Relaxed surfaces of Pm2Ag (P4/mmm)

Miller indices refer to the conventional cell with roughly a = 3.7 Å, c = 12.6 Å. A slab's termination, or an adsorbate's site, needn't be the most stable one. Unless it was free, the lattice is the bulk crystal's, which may come from another functional.

A (001) slab (2 Ag and 4 Pm atoms), relaxed in r2SCAN with the first 2 atoms held:
6
Lattice="3.6979 0 0 0 3.6979 0 0 0 25.4884" pbc="T T F"
Ag 1.849 1.849 12.185
Pm 0 0 14.042
Pm 1.849 1.849 7.885
Pm 0 0 10.319
Ag 1.849 1.849 15.962
Pm 0 0 17.653

A (103) slab (10 Ag and 20 Pm atoms), relaxed in r2SCAN:
30
Lattice="3.6979 0 0 0 16.7915 0 0 0 27.2387" pbc="T T F"
Pm 0 2.631 7.747
Pm 1.849 5.932 8.09
Pm 0 14.36 8.101
Ag 1.849 0.125 8.251
Pm 0 9.238 8.383
Ag 1.849 11.846 8.602
Ag 1.849 14.52 10.635
Pm 0 0.37 10.653
Pm 1.849 3.473 10.668
Ag 1.849 9.323 10.886
Pm 0 6.689 11.039
Pm 0 11.937 11.029
Pm 0 14.716 13.345
Pm 1.849 1.066 13.619
Ag 1.849 6.806 13.609
Pm 0 9.462 13.619
Ag 1.849 12.118 13.63
Pm 0 4.209 13.893
Pm 0 6.987 16.209
Pm 0 12.235 16.2
Ag 1.849 9.601 16.353
Pm 0 1.762 16.586
Ag 1.849 4.404 16.604
Pm 1.849 15.451 16.571
Ag 1.849 7.078 18.637
Pm 0 9.686 18.856
Ag 1.849 2.007 18.988
Pm 0 4.564 19.137
Pm 1.849 12.992 19.149
Pm 0 16.293 19.492

A (110) slab (10 Ag and 20 Pm atoms), relaxed in r2SCAN:
30
Lattice="5.2297 0 0 0 12.6049 0 0 0 25.9393" pbc="T T F"
Pm 0 0 7.668
Pm 0 3.663 7.842
Pm 0 8.942 7.842
Ag 2.615 1.904 7.959
Pm 2.615 6.302 8.022
Ag 2.615 10.701 7.959
Ag 0 1.78 10.257
Pm 0 6.302 10.317
Ag 0 10.824 10.257
Pm 2.615 0 10.367
Pm 2.615 3.808 10.423
Pm 2.615 8.797 10.423
Pm 0 0 12.97
Ag 2.615 1.864 12.97
Pm 0 3.614 12.97
Pm 2.615 6.302 12.97
Pm 0 8.991 12.97
Ag 2.615 10.741 12.97
Pm 2.615 3.808 15.516
Pm 2.615 8.797 15.516
Pm 2.615 0 15.572
Pm 0 6.302 15.622
Ag 0 1.78 15.682
Ag 0 10.824 15.682
Pm 2.615 6.302 17.917
Ag 2.615 1.904 17.98
Ag 2.615 10.701 17.98
Pm 0 3.663 18.097
Pm 0 8.942 18.097
Pm 0 0 18.271

A (102) slab (10 Ag and 20 Pm atoms), relaxed in r2SCAN with the first 13 atoms held:
30
Lattice="3.6979 0 0 0 14.6144 0 0 0 30.7679" pbc="T T F"
Ag 1.849 11.538 12.15
Pm 0 9 12.805
Ag 1.849 6.463 13.46
Pm 0 3.933 14.119
Pm 1.849 0.757 14.4
Pm 0 12.197 14.68
Ag 1.849 9.667 15.34
Pm 0 7.129 15.994
Ag 1.849 4.591 16.649
Pm 0 2.061 17.308
Pm 1.849 13.5 17.589
Pm 0 10.325 17.87
Ag 1.849 7.795 18.529
Pm 0 7.6 7.961
Pm 1.849 4.494 8.15
Pm 0 1.262 8.347
Ag 1.849 13.532 9.257
Pm 0 10.98 9.62
Ag 1.849 8.492 10.216
Pm 0 5.766 10.917
Pm 1.849 2.561 11.107
Pm 0 14.131 11.589
Pm 0 5.242 19.121
Ag 1.849 2.743 19.836
Pm 0 0.182 20.377
Pm 1.849 11.626 20.77
Pm 0 8.387 20.983
Ag 1.849 5.767 21.497
Pm 0 3.327 22.32
Ag 1.849 0.807 22.756
